Crystal record: Ta3V3RhNi (R3)

This crystal was modelled from V6RhNi (Pm-3; itself a constructed crystal) by replacing 50% of the V by Ta in an ordered pattern.

The geometry is from r2SCAN (our DFT code, 500 eV cutoff) under symmetry constraints. Single-point runs followed with RPA@r2SCAN (VASP). Values from the hybrid HSE06 (our DFT code) follow a separate relaxation.

Computing times, on virtual CPUs of a shared AMD EPYC server
Method | k-points | One run
r2SCAN (our DFT code) | 8×8×8 | 1.9 min on 1 CPU
MS-B86bl (VASP) | 8×8×8 | not given
LAK (VASP) | 8×8×8 | not given
HSE12 (our DFT code) | 7×7×7 | 2.4 min on 6 CPUs
HSE06 (our DFT code) | 7×7×7 | 1.7 min on 6 CPUs
RPA@r2SCAN (VASP) | n/a | not given
One run is the wall time to compute the 8-atom cell from scratch, at fixed geometry with those k-points, plus any analysis of its bands, orbitals and charges, which differs between methods. The RPA's time for a cell covers about twenty starts of its program, on the primitive cell and several k-meshes, which count as one run.

The properties listed below are for a state with no moment on Ni. The RPA's numerical error is about 5 meV per atom in a crystal with a clear gap and 15 in one without, or at times three times that, so it doesn't resolve smaller differences. Its formation energies count from magnetic elements whose own energies can be 0.1 to 0.2 eV per atom off. HSE06 tends to make a metal's bands too wide and its moments too large, so a GGA is often nearer to measurement. The density of states is a broadened average over interpolated bands, and can be 20% or more from the value at the Fermi level itself.

The crystal is trigonal (R3). Its primitive cell in POSCAR format:
Ta3V3RhNi
1.0
4.9108 0.0133 0.0133
0.0133 4.9108 0.0133
0.0133 0.0133 4.9108
Ta V Ni Rh
3 3 1 1
Direct
0.2464 0.9973 0.5061
0.5061 0.2464 0.9973
0.9973 0.5061 0.2464
0.7493 0.9957 0.5055
0.5055 0.7493 0.9957
0.9957 0.5055 0.7493
0.9995 0.9995 0.9995
0.5002 0.5002 0.5002

At 0 K, PBEsol in our DFT code finds no imaginary vibration at the zone centre. Its r2SCAN energy of mixing from V6RhNi and Ta6RhNi in the Pm-3 structure is +23 meV/atom. In RPA@r2SCAN (VASP), at the r2SCAN geometry, this crystal's energy of mixing from V6RhNi and Ta6RhNi in the Pm-3 structure is 12.2 meV/atom. Between two structures, the frozen 4f shell of Ta can add up to 5 meV per atom for each 1% by which their volumes differ.

Property | r2SCAN | HSE06 | RPA@r2SCAN
Formation energy (eV/atom) | −0.215 | −0.235 | −0.201
Volume per atom (Å³) | 14.80 | 14.73 | n/a
Bulk modulus (GPa) | 222 | 225 | n/a
Density of states within 0.4 eV of E_F (states/eV per atom) | 0.94 | 0.68 | n/a

It has no band gap in r2SCAN. It has none in HSE12 or HSE06 either.